Relaxed crystal structures

Hg2AsCl2 (C2/m), relaxed in r2SCAN+rVV10:
{"group": "C2/m", "cell": {"a": 14.029, "b": 8.231, "c": 8.862, "beta": 97.2}, "sites": [["Hg", "4i", 0.2185, 0, 0.4793], ["Hg", "4i", 0.2775, 0, 0.9584], ["Hg", "8j", 0.0183, 0.247, 0.7561], ["As", "4i", 0.0423, 0, 0.3898], ["As", "4i", 0.4442, 0, 0.0919], ["Cl", "4i", 0.1103, 0, 0.0148], ["Cl", "4i", 0.3913, 0, 0.5197], ["Cl", "8j", 0.2313, 0.2247, 0.7389]]}

CuHgCl3 (C2/c), relaxed in r2SCAN+rVV10:
{"group": "C2/c", "cell": {"a": 12.263, "b": 11.338, "c": 6.715, "beta": 101.22}, "sites": [["Hg", "4e", 0, 0.9079, 0.25], ["Hg", "4e", 0, 0.2862, 0.25], ["Cu", "8f", 0.3154, 0.0915, 0.2029], ["Cl", "8f", 0.1235, 0.0886, 0.133], ["Cl", "8f", 0.3709, 0.254, 0.3873], ["Cl", "8f", 0.3662, 0.0739, 0.8962]]}

CuHgCl3 (P21/m), relaxed in r2SCAN+rVV10:
{"group": "P2_1/m", "cell": {"a": 11.395, "b": 3.849, "c": 6.302, "beta": 119.61}, "sites": [["Hg", "2e", 0.3338, 0.25, 0.9133], ["Cu", "2e", 0.0697, 0.25, 0.1495], ["Cl", "2e", 0.1667, 0.75, 1.0809], ["Cl", "2e", 0.5357, 0.25, 0.2868], ["Cl", "2e", 0.1284, 0.25, 0.5514]]}

Cu2Hg3Cl8 (R-3m), relaxed in r2SCAN+rVV10:
{"group": "R-3m", "cell": {"a": 7.753, "c": 17.348}, "sites": [["Cu", "6c", 0, 0, 0.4188], ["Hg", "9d", 0.5, 0, 0.5], ["Cl", "6c", 0, 0, 0.2554], ["Cl", "18h", 0.1665, 0.8335, 0.082]]}

HgI3Cl (P1), relaxed in r2SCAN+rVV10:
{"group": "P1", "cell": {"a": 4.58, "b": 4.71, "c": 8.72, "alpha": 82.28, "beta": 80.36, "gamma": 99.5}, "sites": [["Hg", "1a", 0, 0, 0], ["I", "1a", 1.2352, 0.6487, 0.1816], ["I", "1a", -0.3242, 0.2088, 0.4404], ["I", "1a", 0.2557, 0.8035, 0.6558], ["Cl", "1a", 0.7329, 0.3269, 0.8811]]}

CuHgCl3 (C2221), relaxed in r2SCAN+rVV10:
{"group": "C222_1", "cell": {"a": 17.517, "b": 5.099, "c": 5.46}, "sites": [["Hg", "4a", 0.0839, 0, 0], ["Cu", "4a", 0.7517, 0, 0], ["Cl", "4b", 0, 0.7018, 0.25], ["Cl", "8c", 0.1736, 0.2708, 0.265]]}

Hg2PdCl7 (P-1), relaxed in r2SCAN+rVV10:
{"group": "P-1", "cell": {"a": 9.803, "b": 10.451, "c": 6.639, "alpha": 82.69, "beta": 107.74, "gamma": 56.26}, "sites": [["Pd", "1a", 0, 0, 0], ["Pd", "1f", 0.5, 0, 0.5], ["Hg", "2i", 0.8892, 0.412, 0.0267], ["Hg", "2i", 0.5395, 0.2321, -0.0697], ["Cl", "2i", 0.2085, 0.0745, 0.2529], ["Cl", "2i", 0.4385, 0.2349, 0.2773], ["Cl", "2i", 0.642, 0.8487, 0.2983], ["Cl", "2i", 0.8693, 1.0148, 0.2419], ["Cl", "2i", 0.2605, 0.7286, 0.2423], ["Cl", "2i", 0.7074, 0.4463, 0.2237], ["Cl", "2i", 0.006, 0.5683, 0.2487]]}

Hg2PtCl7 (P-1), relaxed in r2SCAN+rVV10:
{"group": "P-1", "cell": {"a": 10.512, "b": 9.713, "c": 6.406, "alpha": 82.85, "beta": 101.16, "gamma": 55.49}, "sites": [["Pt", "1a", 0, 0, 0], ["Pt", "1f", 0.5, 0, 0.5], ["Hg", "2i", 0.8441, 0.4513, -0.0082], ["Hg", "2i", 0.5839, 0.183, 0.9561], ["Cl", "2i", 0.2551, 0.1071, 0.2357], ["Cl", "2i", 0.4836, 0.2392, 0.3345], ["Cl", "2i", 0.6361, 0.8464, 0.27], ["Cl", "2i", 0.8677, 0.0101, 0.2497], ["Cl", "2i", 0.2437, 0.7547, 0.2456], ["Cl", "2i", 0.6796, 0.4716, 0.2085], ["Cl", "2i", 0.0195, 0.5581, 0.2589]]}

Hg2PtCl7 (P-1), relaxed in r2SCAN+rVV10:
{"group": "P-1", "cell": {"a": 10.013, "b": 9.861, "c": 6.657, "alpha": 96.79, "beta": 71.34, "gamma": 59.19}, "sites": [["Pt", "1a", 0, 0, 0], ["Pt", "1f", 0.5, 0, 0.5], ["Hg", "2i", 0.8623, 0.4202, 0.0043], ["Hg", "2i", 0.5298, 0.2916, 0.0417], ["Cl", "2i", 0.6518, 0.0904, 0.2757], ["Cl", "2i", 0.3911, 0.9806, 0.2434], ["Cl", "2i", 0.7543, 0.7248, 0.3218], ["Cl", "2i", 0.9532, 0.2354, 0.2174], ["Cl", "2i", 0.1109, 0.8594, 0.2222], ["Cl", "2i", 0.5077, 0.5443, 0.2585], ["Cl", "2i", 0.1902, 0.4272, 0.2473]]}
